Relaxed structures: P4mm PbTiO3(100) on Pnma LaAsTe(001)

2 cells of PbTiO3(100) on 1 of LaAsTe(001), with [001] along [010]; the film is strained by +1.4% and +1.2% in the plane and −0.8% along its normal. The learned potential PET-MAD placed the film on the substrate, for up to three pairs of terminations. DFT then relaxed up to 6 Å on each side of the interface, with the rest of the substrate held and the rest of the film rigid, and the same atoms of each slab alone.

The interface (10 As, 10 La, 30 O, 10 Pb, 10 Te and 10 Ti atoms), relaxed in r2SCAN+rVV10:
80
Lattice="4.1834 0 0 0 7.8981 0 0 0 57.6" pbc="T T F"
Te 1.048 3.256 6.93
La 3.146 5.448 7.517
As 3.135 0.599 8.152
As 1.047 7.234 9.064
La 1.046 2.127 10.214
Te 3.138 4.531 10.46
Te 3.138 0.729 12.331
La 1.046 6.134 12.278
As 1.046 3.251 13.493
As 3.138 4.647 14.292
La 3.138 1.764 15.507
Te 1.046 7.169 15.454
Te 1.046 3.22 17.511
La 3.138 5.713 17.458
As 3.138 0.698 18.673
As 1.046 7.2 19.472
Te 3.138 4.678 20.634
La 1.046 2.185 20.687
La 1.046 6.134 22.638
Te 3.138 0.729 22.691
As 1.046 3.251 23.853
As 3.138 4.647 24.652
Te 1.046 7.169 25.814
La 3.138 1.764 25.867
La 3.135 5.702 27.773
Te 1.047 3.135 27.901
As 3.129 0.657 29.102
As 1.04 7.127 29.882
Te 3.133 4.475 30.74
La 1 2.017 31.345
O 3.154 1.835 32.824
O 1.095 0.143 33.343
Ti 2.898 4.124 33.315
O 1.108 3.791 33.4
Ti 2.867 0.048 33.487
O 3.082 5.999 33.593
Pb 0.66 5.974 35.233
O 3.184 0.238 35.282
Pb 0.75 2.142 35.315
O 3.242 3.848 35.28
O 3.215 5.987 37.142
O 1.118 0.052 37.222
Ti 2.885 0.112 37.24
O 1.123 4 37.182
Ti 2.906 4.036 37.204
O 3.21 2.036 37.288
O 3.242 0.033 39.145
Pb 0.633 2.137 39.142
O 3.242 3.982 39.145
Pb 0.633 6.086 39.142
O 1.122 0.013 41.078
Ti 2.888 0.136 41.075
O 3.216 2.023 41.077
O 1.122 3.962 41.078
Ti 2.888 4.085 41.075
O 3.216 5.972 41.077
O 3.242 0.033 43.011
Pb 0.633 2.137 43.008
O 3.242 3.982 43.011
Pb 0.633 6.086 43.008
O 1.122 0.013 44.945
Ti 2.888 0.136 44.942
O 3.216 2.023 44.943
O 1.122 3.962 44.945
Ti 2.888 4.085 44.942
O 3.216 5.972 44.943
Pb 0.614 2.099 46.832
Pb 0.614 6.048 46.832
O 3.253 0.044 46.857
O 3.253 3.993 46.857
O 1.108 0.041 48.837
Ti 2.878 0.073 48.844
O 3.246 2.034 48.809
O 1.108 3.99 48.837
Ti 2.878 4.022 48.844
O 3.246 5.984 48.809
O 3.277 0.063 50.676
Pb 0.452 2.073 50.655
O 3.277 4.012 50.676
Pb 0.452 6.022 50.655

The strained slab of P4mm PbTiO3(100) alone (30 O, 10 Pb and 10 Ti atoms), relaxed in r2SCAN+rVV10:
50
Lattice="4.1834 0 0 0 7.8981 0 0 0 30.72" pbc="T T F"
O 3.188 2.038 6.685
O 3.189 5.978 6.721
O 1.144 0.062 6.788
O 1.142 4.027 6.8
Ti 2.903 0.131 6.867
Ti 2.9 4.031 6.872
Pb 0.724 6.032 8.428
Pb 0.685 2.084 8.598
O 3.201 0.086 8.66
O 3.198 3.989 8.668
O 1.117 0.087 10.607
Ti 2.877 0.117 10.636
O 3.211 2.039 10.602
O 1.115 4.012 10.606
Ti 2.877 4.093 10.636
O 3.189 5.994 10.612
O 3.232 0.041 12.532
Pb 0.623 2.146 12.529
O 3.232 3.99 12.532
Pb 0.623 6.095 12.529
O 1.112 0.021 14.466
Ti 2.878 0.144 14.463
O 3.206 2.031 14.464
O 1.112 3.97 14.466
Ti 2.878 4.093 14.463
O 3.206 5.98 14.464
O 3.232 0.041 16.398
Pb 0.623 2.146 16.395
O 3.232 3.99 16.398
Pb 0.623 6.095 16.395
O 1.112 0.021 18.332
Ti 2.878 0.144 18.329
O 3.206 2.031 18.33
O 1.112 3.97 18.332
Ti 2.878 4.093 18.329
O 3.206 5.98 18.33
O 3.243 0.052 20.245
Pb 0.604 2.107 20.219
O 3.243 4.001 20.245
Pb 0.604 6.057 20.219
O 1.098 0.049 22.224
Ti 2.868 0.081 22.231
O 3.236 2.043 22.197
O 1.098 3.999 22.224
Ti 2.868 4.03 22.231
O 3.236 5.992 22.197
Pb 0.442 2.081 24.042
Pb 0.442 6.03 24.042
O 3.267 0.071 24.063
O 3.267 4.02 24.063

The interface (10 As, 10 La, 30 O, 10 Pb, 10 Te and 10 Ti atoms), relaxed in r2SCAN+rVV10:
80
Lattice="4.1834 0 0 0 7.8981 0 0 0 57.6" pbc="T T F"
Te 1.048 3.256 6.852
La 3.146 5.448 7.439
As 3.135 0.599 8.074
As 1.047 7.234 8.986
La 1.046 2.127 10.136
Te 3.138 4.531 10.382
La 1.046 6.134 12.199
Te 3.138 0.729 12.253
As 1.046 3.251 13.415
As 3.138 4.647 14.214
La 3.138 1.764 15.429
Te 1.046 7.169 15.375
Te 1.046 3.22 17.433
La 3.138 5.713 17.379
As 3.138 0.698 18.595
As 1.046 7.2 19.394
La 1.046 2.185 20.609
Te 3.138 4.678 20.555
Te 3.138 0.729 22.613
La 1.046 6.134 22.56
As 1.046 3.251 23.775
As 3.138 4.647 24.574
Te 1.046 7.169 25.736
La 3.138 1.764 25.789
Te 1.048 3.201 27.742
La 3.139 5.691 27.715
As 3.113 0.632 29.082
As 1.058 7.104 29.894
Te 3.131 4.61 30.727
La 0.985 2.168 30.989
Pb 2.402 7.097 32.92
O 1.152 1.594 33.199
O 1.204 5.305 33.48
Pb 2.927 3.579 33.724
Ti 0.861 1.452 35.181
O 3.283 1.459 35.239
O 1.199 7.409 35.181
O 1.168 3.413 35.343
O 3.246 5.412 35.309
Ti 0.857 5.505 35.313
O 1.206 1.409 37.191
Pb 2.761 3.468 37.246
O 1.231 5.427 37.224
Pb 2.793 7.491 37.197
O 3.275 1.411 39.13
Ti 0.857 1.534 39.127
O 1.185 3.421 39.128
O 3.275 5.36 39.13
Ti 0.857 5.483 39.127
O 1.185 7.37 39.128
O 1.211 1.431 41.062
Pb 2.786 3.535 41.06
O 1.211 5.38 41.062
Pb 2.786 7.485 41.06
O 3.275 1.411 42.996
Ti 0.857 1.534 42.993
O 1.185 3.421 42.995
O 3.275 5.36 42.996
Ti 0.857 5.483 42.993
O 1.185 7.37 42.995
O 1.211 1.431 44.929
Pb 2.786 3.535 44.926
O 1.211 5.38 44.929
Pb 2.786 7.485 44.926
Ti 0.855 1.529 46.825
O 3.28 1.462 46.847
O 1.183 3.428 46.845
O 3.28 5.411 46.847
Ti 0.855 5.478 46.825
O 1.183 7.377 46.845
O 1.175 1.446 48.79
O 1.175 5.395 48.79
Pb 2.857 3.49 48.942
Pb 2.857 7.439 48.942
Ti 0.869 1.514 50.586
Ti 0.869 5.463 50.586
O 3.292 1.46 50.664
O 3.292 5.409 50.664
O 1.151 3.417 50.762
O 1.151 7.366 50.762

The strained slab of P4mm PbTiO3(100) alone (30 O, 10 Pb and 10 Ti atoms), relaxed in r2SCAN+rVV10:
50
Lattice="4.1834 0 0 0 7.8981 0 0 0 30.72" pbc="T T F"
O 1.235 1.447 6.678
Pb 2.602 3.455 6.703
O 1.235 5.397 6.678
Pb 2.602 7.404 6.703
O 3.253 1.43 8.516
Ti 0.848 1.462 8.51
O 1.213 3.422 8.548
Ti 0.848 5.411 8.51
O 3.253 5.379 8.516
O 1.213 7.371 8.547
O 1.221 1.432 10.493
Pb 2.77 3.484 10.52
O 1.221 5.381 10.493
Pb 2.77 7.433 10.52
O 3.276 1.398 12.411
Ti 0.858 1.521 12.408
O 1.187 3.408 12.409
O 3.276 5.347 12.411
Ti 0.858 5.47 12.408
O 1.187 7.357 12.409
O 1.212 1.419 14.344
Pb 2.787 3.523 14.341
O 1.212 5.368 14.344
Pb 2.787 7.472 14.341
O 3.276 1.398 16.277
Ti 0.858 1.521 16.274
O 1.187 3.408 16.276
O 3.276 5.347 16.277
Ti 0.858 5.47 16.274
O 1.187 7.357 16.276
O 1.212 1.419 18.21
Pb 2.787 3.523 18.207
O 1.212 5.368 18.21
Pb 2.787 7.472 18.207
O 3.281 1.449 20.128
Ti 0.856 1.516 20.106
O 1.184 3.415 20.126
O 3.281 5.398 20.128
Ti 0.856 5.465 20.106
O 1.184 7.364 20.126
O 1.176 1.433 22.071
O 1.176 5.382 22.071
Pb 2.858 3.477 22.223
Pb 2.858 7.426 22.223
O 3.293 1.447 23.946
Ti 0.87 1.501 23.867
O 3.293 5.396 23.946
Ti 0.87 5.45 23.867
O 1.153 3.404 24.043
O 1.153 7.353 24.043
